Relaxed structures from a DFT study of an O vacancy near the interface of HfO2/SiO2 on Si(001)

They can include metastable forms and reference structures, such as a clean host or a free molecule. Learned potentials proposed many of the starting structures, and made any amorphous part.

A periodic cell (H8Hf66O259Si244, charge +1, net moment 1 μB), relaxed in HSE06:
577
Lattice="10.8885 10.8885 0 -10.8885 10.8885 0 1.0762 -0.3654 37.9438" pbc="T T T"
O -8.033 13.602 0.136
O 2.859 13.607 0.149
O -2.561 8.101 0.199
O -2.561 18.987 0.203
Si -1.421 9.255 0.261
Si -6.856 14.725 0.279
Si 4.034 14.732 0.292
Si -1.422 20.144 0.265
Si 1.597 1.716 0.41
Si 2.009 7.045 0.372
Si -6.776 9.383 0.428
Si 4.108 9.378 0.424
Si 1.601 12.61 0.427
Si 2.013 17.939 0.37
Si -3.679 6.963 0.496
Si -3.679 17.851 0.501
Si -1.706 3.568 0.615
Si -3.378 12.675 0.572
Si 7.51 12.679 0.578
Si -1.705 14.455 0.617
Si 0.251 8.144 1.546
Si 0.252 19.032 1.547
Si -8.054 10.937 1.621
Si 2.836 10.935 1.623
Si 3.034 5.452 1.712
Si -5.245 8.187 1.747
Si 5.641 8.188 1.746
Si -2.399 10.898 1.711
Si 8.487 10.898 1.714
Si -5.212 13.663 1.655
Si 5.678 13.665 1.663
Si 3.031 16.347 1.717
Si 0.109 2.756 1.848
Si -2.57 5.38 1.802
Si -2.57 16.267 1.805
Si 0.108 13.648 1.858
Si -1.093 6.791 2.995
Si -9.353 9.531 3
Si 1.535 9.531 2.999
Si -3.846 9.567 3.046
Si 7.039 9.567 3.046
Si -6.611 12.264 2.977
Si 4.278 12.263 2.98
Si -1.093 17.679 2.997
Si 1.567 4.153 3.063
Si -6.54 6.797 3.127
Si 4.348 6.794 3.122
Si 1.566 15.046 3.07
Si -1.098 1.289 3.188
Si -3.957 4.105 3.16
Si -1.099 12.176 3.19
Si -3.959 14.99 3.157
Si -2.53 2.707 4.435
Si 0.224 5.488 4.437
Si -7.967 8.191 4.386
Si -2.472 8.165 4.369
Si 2.922 8.188 4.383
Si -5.248 10.916 4.382
Si 5.64 10.915 4.384
Si -7.95 13.629 4.375
Si -2.532 13.595 4.436
Si 2.937 13.628 4.378
Si 0.222 16.378 4.442
Si -2.474 19.053 4.369
Si -5.236 5.467 4.538
Si -10.624 10.837 4.495
Si 0.266 10.837 4.495
Si -5.237 16.355 4.534
Si -1.145 4.093 5.769
Si 4.261 4.084 5.801
Si -3.819 6.838 5.802
Si 1.578 6.846 5.777
Si -6.592 9.546 5.759
Si -1.141 9.498 5.795
Si 4.295 9.544 5.758
Si -9.272 12.263 5.785
Si -3.898 12.253 5.78
Si 1.616 12.262 5.787
Si 6.991 12.253 5.779
Si -1.147 14.981 5.772
Si 4.261 14.97 5.804
Si -3.822 17.725 5.801
Si 1.578 17.735 5.781
Si -1.144 20.387 5.794
Si 0.227 2.735 7.129
Si 2.922 5.477 7.134
Si -5.212 8.198 7.136
Si 5.674 8.196 7.135
Si -2.512 10.889 7.113
Si 8.374 10.89 7.113
Si -5.239 13.625 7.139
Si 0.226 13.622 7.132
Si 5.648 13.619 7.141
Si 2.921 16.365 7.137
Si -2.481 5.454 7.163
Si 0.221 8.162 7.164
Si -7.923 10.914 7.158
Si 2.965 10.91 7.159
Si -2.485 16.343 7.163
Si 0.218 19.052 7.165
Si -1.159 1.368 8.469
Si -3.875 4.088 8.493
Si 1.573 4.123 8.49
Si -6.578 6.817 8.486
Si -1.128 6.812 8.537
Si 4.307 6.816 8.487
Si -9.304 9.537 8.493
Si 1.586 9.535 8.497
Si -3.846 9.553 8.504
Si 7.038 9.554 8.503
Si -6.563 12.279 8.524
Si -1.159 12.256 8.473
Si 4.326 12.27 8.529
Si -3.876 14.978 8.498
Si 1.572 15.009 8.494
Si -1.134 17.702 8.538
Si -2.524 2.716 9.85
Si 2.966 2.799 9.841
Si 0.185 10.877 9.827
Si 11.074 10.88 9.823
Si 2.966 13.678 9.843
Si -5.225 5.453 9.857
Si 0.228 5.452 9.892
Si 5.662 5.457 9.86
Si -7.916 8.195 9.85
Si -2.504 8.184 9.881
Si 2.969 8.189 9.857
Si 8.38 8.189 9.88
Si -5.174 10.932 9.867
Si 5.708 10.917 9.879
Si -2.521 13.607 9.854
Si 0.223 16.341 9.89
Si 1.573 1.392 11.073
Si 1.571 12.276 11.081
Si -1.189 4.091 11.195
Si -3.883 6.818 11.217
Si 1.607 6.833 11.223
Si 6.999 6.829 11.22
Si 4.368 9.536 11.207
Si -6.515 9.554 11.188
Si -1.188 14.981 11.204
Si 1.608 17.725 11.209
Si 4.331 4.123 11.274
Si -1.163 9.55 11.265
Si 9.726 9.554 11.261
Si -3.842 12.267 11.291
Si 7.047 12.26 11.287
Si 4.335 15.003 11.271
Si 0.185 2.665 12.438
Si -7.895 10.999 12.397
Si 2.976 10.977 12.406
Si 0.191 13.554 12.45
Si -2.539 5.46 12.579
Si 2.988 5.535 12.62
Si -5.183 8.202 12.613
Si 0.238 8.185 12.581
Si 5.699 8.185 12.648
Si -2.539 16.367 12.574
Si 2.985 16.422 12.599
Si 0.254 19.087 12.567
Si -2.531 10.871 12.696
Si 8.356 10.869 12.698
Si -5.19 13.648 12.663
Si 5.698 13.63 12.662
Si 1.544 4.059 13.702
Si -9.191 9.634 13.741
Si 1.561 14.947 13.713
Si 1.676 9.617 13.761
Si -1.144 6.821 13.92
Si -6.588 12.233 13.927
Si 4.299 12.208 13.919
Si 9.805 12.226 13.946
Si -1.122 17.719 13.9
Si -3.858 4.123 14.049
Si -6.61 6.95 14.024
Si -1.094 12.232 13.951
Si -3.871 15.048 14.045
Si 4.274 6.933 14.086
Si -3.859 9.496 14.132
Si 7.032 9.498 14.146
Si 2.655 2.564 15.073
Si 0.055 5.187 15.061
Si 2.656 13.419 15.066
Si 0.065 16.085 15.058
Si 0.608 0.226 15.164
Si -2.146 2.965 15.233
Si -7.562 8.81 15.196
Si 3.296 8.798 15.232
Si -5.753 10.431 15.213
Si 5.122 10.417 15.228
Si 0.58 11.098 15.18
Si -2.162 13.893 15.199
Si -5.016 5.803 15.295
Si 5.893 5.815 15.378
Si -2.626 7.864 15.446
Si 8.305 7.876 15.434
O 1.602 1.44 15.625
O 1.584 12.311 15.599
O -1.03 4.093 15.686
O -1.033 15 15.669
O -3.802 6.786 15.773
O 7.129 6.804 15.76
H 0.849 5.814 16.14
H 0.846 16.716 16.145
O 3.094 3.417 16.394
O 3.098 14.193 16.426
O -2.752 13.167 16.541
O 0.368 10.309 16.605
H -5.475 10.846 16.618
H 5.402 10.854 16.626
O 8.223 13.099 16.605
O 0.37 21.173 16.563
O -8.318 8.711 16.683
O 2.525 8.69 16.711
O 5.101 16.356 16.695
O 5.236 5.543 16.854
O -1.936 8.142 16.922
O -1.871 19.006 16.907
Si 1.361 20.301 17.519
Si 1.337 9.416 17.566
Si 2.66 3.468 17.949
O 6.53 14.56 17.856
O -0.782 5.997 17.99
Si 2.635 14.281 17.968
O -0.776 16.833 18.013
O 1.138 4.057 18.115
Si -2.991 13.67 18.055
Si 7.903 13.74 18.055
O -4.339 14.565 18.053
O 1.122 14.892 18.096
Si 5.326 15.614 18.095
Si -1 18.429 18.15
Si -1.07 7.58 18.18
O 0.434 19.169 18.208
Si 5.38 4.769 18.251
O 0.358 8.33 18.258
O -1.605 3.58 18.512
O -8.107 12.86 18.531
O -1.595 14.384 18.503
O 2.722 12.825 18.642
O 3.866 15.128 18.625
O 3.873 4.301 18.66
Si -0.318 4.589 18.651
O -8.874 10.333 18.682
O 2.05 10.29 18.733
Si -0.327 15.408 18.66
O -3.4 12.439 18.997
O 7.455 12.678 19.198
O -4.959 5.655 19.275
O 5.95 5.626 19.535
O 6.761 10.131 19.546
Si -8.73 11.732 19.48
O -1.891 7.805 19.594
Si 2.128 11.669 19.584
O -1.774 18.714 19.574
O 0.68 1.416 19.862
O 0.612 12.141 19.94
O -4.242 10.115 19.966
Si 7.68 11.373 20.079
O -0.149 4.829 20.232
O 9.277 11.188 20.183
O -0.134 15.634 20.24
Si -3.343 11.451 20.257
O -1.748 11.142 20.44
Si -4.554 5.261 20.791
O -7.885 11.543 20.837
Si -0.436 1.1 20.946
O 3.003 11.497 20.934
Si -4.464 15.874 20.958
O -3.134 4.549 21.063
Si -0.483 11.898 21.071
O -3.038 15.174 21.076
Si -1.73 8.026 21.192
Hf 5.929 9.489 21.21
Si -1.899 18.807 21.164
Hf -4.951 8.852 21.283
O 5.191 15.165 21.417
O -4.537 6.733 21.485
O -5.637 14.879 21.499
O 3.418 5.83 21.623
O -0.507 8.888 21.608
O 7.134 11.321 21.647
O 3.087 16.714 21.638
O 7.398 8.21 21.68
O -6.822 8.271 21.749
O -3.796 12.072 21.669
O -0.913 2.43 21.809
Hf -1.229 4.518 21.777
O 4.423 8.275 21.804
Hf -1.143 15.318 21.835
O -0.828 13.28 21.921
O -1.652 6.598 22.027
O 1.765 7.877 21.977
O -3.062 8.623 22.016
O -1.738 17.386 21.964
O 1.432 18.735 22.014
O -1.039 19.849 21.966
O 0.134 0.282 22.218
O 2.767 3.218 22.173
Si 3.863 4.384 22.203
O 2.848 14.072 22.228
Si 3.801 15.363 22.182
Si 3.188 7.29 22.267
Si 2.893 18.184 22.277
O 0.135 11.134 22.359
O -5.554 10.299 22.582
O 5.044 10.603 22.681
Hf -7.79 11.939 22.758
Hf 3.241 11.975 22.877
O 0.324 4.828 23.124
Hf 0.752 9.226 23.084
Hf 0.558 20.158 23.108
O 0.378 15.706 23.174
Hf -3.351 6.731 23.311
O -8.381 10.004 23.263
Hf -3.371 17.508 23.341
O 2.609 9.993 23.393
Hf -4.339 11.74 23.542
O -6.044 12.834 23.581
O 1.506 1.835 23.657
Hf 6.514 11.793 23.654
O 4.964 13.014 23.682
O 3.785 4.635 23.846
O -4.462 5.11 23.76
O 1.59 12.705 23.756
O 3.764 15.641 23.823
O -4.455 15.883 23.81
Hf -0.511 1.586 23.861
O -2.084 4.914 23.924
O 8.287 12.96 23.875
O -2.062 15.741 23.946
O 3.39 7.271 23.957
O -5.085 7.681 24.005
Hf -0.441 12.419 23.969
O -2.489 12.865 24.034
O 3.225 18.227 23.964
Hf 1.789 3.845 24.139
O 5.874 7.585 24.064
Hf -6.54 9.259 24.123
Hf 4.432 9.222 24.169
Hf 1.851 14.713 24.203
O 0.586 7.805 24.568
O 0.501 18.717 24.616
Hf -0.51 6.049 24.716
O 10.548 10.677 24.676
O -2.179 7.482 24.779
O 6.281 10.132 24.82
O -0.25 10.607 24.756
Hf -0.506 16.892 24.755
O -2.207 18.293 24.759
O -4.719 10.173 24.907
Hf 7.446 14.576 24.931
Hf 4.995 16.882 24.949
Hf 5.009 5.915 24.994
Hf -3.412 14.48 25.022
O -7.231 11.223 25.06
O 3.786 11.31 25.15
O 0.046 3.064 25.205
O 0.112 13.967 25.281
O 1.334 5.486 25.434
O -4.357 12.578 25.529
O 1.341 16.395 25.481
O 6.586 12.537 25.63
Hf -6.395 13.085 25.698
O 2.657 3.008 25.845
O 5.575 14.985 25.828
O 2.727 13.914 25.913
O -5.344 14.899 25.924
Hf 2.09 18.255 25.946
Hf 2.115 7.311 25.989
O -7.228 8.795 26.03
O 3.677 8.767 26.007
Hf 4.589 13.16 26.03
O -4.214 6.273 26.289
O 6.666 6.253 26.327
O 3.706 6.042 26.486
O 8.587 9.728 26.506
O -2.322 9.785 26.54
O 3.702 16.965 26.476
O -1.122 6.014 26.594
O -1.146 16.89 26.626
O 1.414 0.793 26.826
O -2.936 3.742 26.846
Hf -2.626 7.583 26.783
Hf 8.26 7.569 26.793
Hf -0.395 10.433 26.79
Hf 10.474 10.472 26.756
Hf -4.123 10.625 26.777
Hf 6.79 10.623 26.771
O 1.203 20.031 26.833
O 1.236 9.102 26.851
Hf -7.923 10.486 26.919
Hf 2.999 10.452 26.909
O 1.453 11.666 26.881
O -2.928 14.639 26.912
O 9.894 12.378 27.018
Hf 0.889 2.728 27.128
O -0.965 12.353 27.052
Hf 0.926 13.601 27.173
O -6.238 11.785 27.335
O 4.775 11.537 27.428
O -4.412 8.774 27.55
O 6.472 8.797 27.578
Hf 6.46 15.733 27.807
Hf -4.412 15.799 27.899
O 1.89 6.887 28.037
O -0.971 7.932 28.039
O 5.021 14.111 28.046
O 1.863 17.847 28.037
O -0.993 18.803 28.066
O -0.541 3.925 28.182
O 7.327 11.911 28.233
O -3.656 12.03 28.177
O -0.513 14.807 28.21
O 2.22 3.768 28.292
O 2.279 14.681 28.314
Hf -2.036 13.386 28.381
Hf 8.832 13.398 28.366
Hf 3.326 5.465 28.483
O -2.925 6.133 28.502
O -6.009 14.55 28.458
Hf 3.225 16.459 28.459
O -2.918 17.056 28.556
Hf -0.985 5.86 28.749
O 5.172 6.376 28.834
O 10.559 10.353 28.833
Hf -0.984 16.74 28.781
O 5.151 17.152 28.804
O -8.205 9.73 28.867
O 2.765 9.676 28.855
O -0.277 10.325 28.875
Hf 0.802 8.501 28.968
Hf 0.739 19.427 28.971
Hf -5.316 12.781 29.192
O 0.893 1.868 29.334
Hf 5.635 12.577 29.26
Hf -5.147 8.25 29.371
Hf 5.732 8.303 29.413
O 0.92 12.768 29.359
O 7.239 14.336 29.386
O -3.614 14.353 29.408
O -5.515 10.402 29.581
O 5.399 10.451 29.765
O -7.169 12.373 29.889
O 3.709 12.359 29.889
O 0.149 6.934 30.102
O 0.168 17.81 30.107
Hf 2.331 2.953 30.188
Hf 2.364 13.851 30.207
O -1.629 12.762 30.261
O 9.243 12.786 30.254
O 2.859 5.093 30.358
O -3.551 8.171 30.374
O 7.338 8.179 30.398
O 2.925 15.977 30.359
Hf -7.288 10.337 30.49
Hf 3.539 10.327 30.541
Hf -0.008 11.377 30.582
Hf 10.853 11.385 30.571
O -1.376 4.654 30.744
O -6.517 8.426 30.846
O -1.371 15.539 30.759
O 4.354 8.441 30.891
O 0.928 9.351 30.873
O 0.808 20.251 30.872
O -5.054 13.373 31.233
O 5.817 13.388 31.24
Hf -2.984 14.126 31.404
Hf 7.894 14.137 31.388
O 1.912 0.843 31.579
O 1.037 3.676 31.641
O 1.931 11.726 31.615
O 1.052 14.586 31.636
Si -3.193 8.396 31.934
O 3.491 3.378 32.044
Si -0.329 4.487 31.956
Si 7.69 8.394 31.958
Si -0.32 15.378 31.968
O -3.836 4.927 32.085
Hf 0.265 7.857 32.139
O 3.485 14.261 32.072
O -3.832 15.804 32.097
Hf 0.247 18.745 32.149
O -1.728 7.846 32.175
O 2.379 18.096 32.247
O -1.739 18.713 32.199
O 2.381 7.196 32.268
O -3.437 9.945 32.296
O 7.459 9.942 32.322
O -1.025 10.97 32.261
O 9.853 11.012 32.269
Hf 2.493 5.173 32.46
Si -6.082 13.473 32.503
Si 4.809 13.478 32.526
Hf 2.503 16.073 32.458
O 0.336 5.802 32.599
O -7.693 9.83 32.645
O -3.085 12.582 32.616
O 7.779 12.594 32.607
O 0.339 16.692 32.616
O 3.197 9.829 32.704
O -4.397 7.589 32.764
O 6.486 7.583 32.781
Si -2.493 11.123 32.918
Si 8.386 11.143 32.924
O -6.662 11.992 32.852
O 4.236 11.999 32.894
O 4.717 16.839 32.944
O 4.718 5.938 32.954
Hf -6.848 7.945 32.953
Hf 4.043 7.936 32.975
Si -8.171 11.352 32.963
Si 2.731 11.354 33.009
O -1.13 3.583 33.071
Si -4.523 5.938 33.106
Si 6.365 5.928 33.114
O -1.115 14.464 33.077
O -5.477 14.173 33.84
O 0.279 8.7 33.927
O 5.413 14.193 33.856
O 0.272 19.597 33.931
O 1.912 0.76 34.293
O 1.909 11.658 34.325
O 2.422 5.2 34.416
O 2.436 16.103 34.411
O -3.713 5.835 34.514
O -2.642 10.943 34.537
O 8.24 10.964 34.544
O -3.713 16.716 34.522
Si -0.911 3.425 34.733
Si -0.908 14.31 34.742
O 3.4 7.61 34.819
O 3.402 18.516 34.799
O 0.61 2.858 35.073
O 0.615 13.758 35.089
O -1.642 7.45 35.243
O -2.101 13.373 35.246
O 8.78 13.389 35.25
O -1.639 18.333 35.249
O 3.474 2.504 35.319
O -1.267 4.898 35.281
O 3.473 13.411 35.337
O -1.272 15.78 35.289
Si 1.945 1.923 35.439
Si 2.427 6.447 35.444
Si -0.15 8.125 35.365
Si -5.791 13.656 35.374
Si 5.097 13.674 35.389
Si 2.437 17.351 35.437
Si -0.15 19.017 35.369
Si -2.414 6.047 35.483
O -4.695 12.441 35.508
O 6.189 12.455 35.523
Si 1.947 12.826 35.462
Si -2.415 16.932 35.49
Si -3.084 12.115 35.56
Si 7.8 12.131 35.569
O 0.921 6.971 35.719
O 0.929 17.868 35.715
O -0.09 9.204 36.605
O -5.464 14.662 36.613
O 5.425 14.678 36.629
O -0.092 20.093 36.609
O 1.868 1.234 36.9
O 2.856 5.895 36.907
O 1.867 12.134 36.92
O 2.869 16.798 36.899
O -3.027 5.986 36.981
O -3.029 16.873 36.987
O -2.742 11.673 37.063
O 8.146 11.682 37.068
H -0.161 3.623 37.223
H -5.053 9.592 37.162
H 5.829 9.587 37.157
H -0.156 14.515 37.229
O -6.783 7.889 37.89
O 4.102 7.882 37.889
